Relaxed surfaces of Nd3GeS2 (Immm)

Miller indices refer to the conventional cell with roughly a = 4.2 Å, b = 5.9 Å, c = 12.5 Å. A slab's termination, or an adsorbate's site, needn't be the most stable one. Unless it was free, the lattice is the bulk crystal's, which may come from another functional.

A (103) slab (5 Ge, 15 Nd and 10 S atoms), relaxed in r2SCAN:
30
Lattice="5.866 0 0 -2.933 8.8419 0 0 0 27.3233" pbc="T T F"
Ge 2.933 0.019 7.668
S 0 2.927 7.762
S 2.933 5.871 7.764
Nd 0 5.883 7.878
Nd 2.933 8.824 7.889
Nd 2.933 2.923 7.954
Nd 0 2.92 10.74
S 2.933 2.914 10.73
Ge 0 5.869 10.714
Nd 0 8.804 10.725
S 2.933 8.81 10.699
Nd 2.933 5.862 10.759
S 0 8.807 13.646
Ge 0 2.908 13.662
Nd 2.933 2.908 13.662
Nd 0 5.872 13.671
S 2.933 5.85 13.677
Nd 2.933 8.786 13.652
Nd 0 2.896 16.584
S 2.933 2.902 16.593
S 0 5.848 16.624
Nd 2.933 5.853 16.599
Nd 0 8.796 16.564
Ge 2.933 8.789 16.609
Nd 2.933 2.893 19.369
Nd 0 5.834 19.434
Nd 2.933 8.774 19.445
S 0 2.888 19.562
S 0 8.787 19.559
Ge 2.933 5.797 19.656

A (010) slab (5 Ge, 15 Nd and 10 S atoms), relaxed in r2SCAN:
30
Lattice="4.182 0 0 0 12.4625 0 0 0 27.2519" pbc="T T F"
S 2.091 2.026 7.735
Ge 2.091 6.231 7.684
S 2.091 10.436 7.735
Nd 0 0 7.904
Nd 0 4.163 7.888
Nd 0 8.299 7.888
Ge 0 0 10.691
Nd 2.091 2.078 10.737
S 0 4.165 10.686
Nd 2.091 6.231 10.698
S 0 8.298 10.686
Nd 2.091 10.385 10.737
Nd 0 0 13.626
S 2.091 2.057 13.626
Nd 0 4.156 13.626
Ge 2.091 6.231 13.626
Nd 0 8.306 13.626
S 2.091 10.406 13.626
Nd 2.091 2.078 16.515
Nd 2.091 10.385 16.515
Ge 0 0 16.561
S 0 4.165 16.566
Nd 2.091 6.231 16.554
S 0 8.298 16.566
Nd 0 0 19.348
Nd 0 4.163 19.364
Nd 0 8.299 19.364
S 2.091 2.026 19.517
S 2.091 10.436 19.517
Ge 2.091 6.231 19.568

A (105) slab (5 Ge, 15 Nd and 10 S atoms), relaxed in r2SCAN:
30
Lattice="5.866 0 0 -2.933 12.1711 0 0 0 25.5007" pbc="T T F"
S 2.933 2.308 7.728
Nd 0 2.361 7.812
Ge 0 5.119 8.401
Nd 2.933 5.023 8.645
S 2.933 7.858 9.231
Nd 0 7.812 9.445
S 0 10.662 9.862
Nd 2.933 10.623 9.99
Ge 0 1.39 10.49
Nd 2.933 1.356 10.478
S 2.933 4.245 11.346
Nd 0 4.255 11.335
S 0 7.094 12.138
Nd 2.933 7.088 12.117
Nd 0 9.973 12.75
Ge 2.933 9.973 12.75
Nd 0 0.687 13.383
S 2.933 0.68 13.363
S 0 3.529 14.154
Nd 2.933 3.52 14.166
Nd 0 6.418 15.023
Ge 2.933 6.384 15.011
Nd 2.933 9.322 15.511
S 0 9.284 15.639
Nd 0 12.134 16.056
S 2.933 12.087 16.27
Nd 0 2.751 16.856
Ge 2.933 2.655 17.1
Nd 2.933 5.413 17.689
S 0 5.467 17.772

A (001) slab (3 Ge, 9 Nd and 6 S atoms), relaxed in r2SCAN:
18
Lattice="4.182 0 0 0 5.866 0 0 0 32.1239" pbc="T T F"
S 0 2.933 7.788
Nd 0 0 7.914
Ge 2.091 0 9.822
Nd 2.091 2.933 9.77
Nd 0 0 11.935
S 0 2.933 11.904
S 2.091 0 14
Nd 2.091 2.933 13.982
Nd 0 0 16.062
Ge 0 2.933 16.062
S 2.091 0 18.124
Nd 2.091 2.933 18.142
Nd 0 0 20.189
S 0 2.933 20.22
Ge 2.091 0 22.302
Nd 2.091 2.933 22.354
Nd 0 0 24.21
S 0 2.933 24.336
